Relaxed structures from a DFT study of perovskite LaLuO3; (001) film at +3% biaxial strain

They can include metastable forms, forms that only their symmetry keeps from distorting, and reference structures, such as a clean host or a free molecule. Many lattices were held, and may come from another functional. Learned potentials proposed many of the starting structures, and made any amorphous part.

A crystal, started in the perovskite structure (LaLuO3), relaxed in PBEsol while clamped as a (001) film:
{"group": "P2_1/m", "cell": {"a": 5.778, "b": 8.524, "c": 5.975, "beta": 92.97}, "sites": [["La", "2e", 0.0134, 0.25, 0.9509], ["La", "2e", 0.4767, 0.25, 0.4541], ["Lu", "2b", 0.5, 0, 0], ["Lu", "2c", 0, 0, 0.5], ["O", "2e", 0.1196, 0.75, 0.4513], ["O", "2e", 0.3796, 0.75, 0.9485], ["O", "4f", 0.2004, 0.0642, 0.2015], ["O", "4f", 0.3018, 0.07, 0.6999]]}

A crystal, started in the perovskite structure (LaLuO3), relaxed in r2SCAN+rVV10 while clamped as a (001) film:
{"group": "P2_1/m", "cell": {"a": 5.797, "b": 8.549, "c": 5.991, "beta": 92.95}, "sites": [["La", "2e", 0.0117, 0.25, 0.952], ["La", "2e", 0.4787, 0.25, 0.455], ["Lu", "2b", 0.5, 0, 0], ["Lu", "2c", 0, 0, 0.5], ["O", "2e", 0.1163, 0.75, 0.4537], ["O", "2e", 0.383, 0.75, 0.9508], ["O", "4f", 0.1988, 0.0619, 0.2001], ["O", "4f", 0.3034, 0.0672, 0.6985]]}

A crystal, started in the perovskite structure (LaLuO3), relaxed in LDA while clamped as a (001) film:
{"group": "P2_1/m", "cell": {"a": 5.733, "b": 8.455, "c": 5.927, "beta": 92.95}, "sites": [["La", "2e", 0.0138, 0.25, 0.9497], ["La", "2e", 0.4768, 0.25, 0.4531], ["Lu", "2b", 0.5, 0, 0], ["Lu", "2c", 0, 0, 0.5], ["O", "2e", 0.1183, 0.75, 0.4529], ["O", "2e", 0.3809, 0.75, 0.9489], ["O", "4f", 0.2007, 0.0634, 0.2018], ["O", "4f", 0.3013, 0.0703, 0.7005]]}
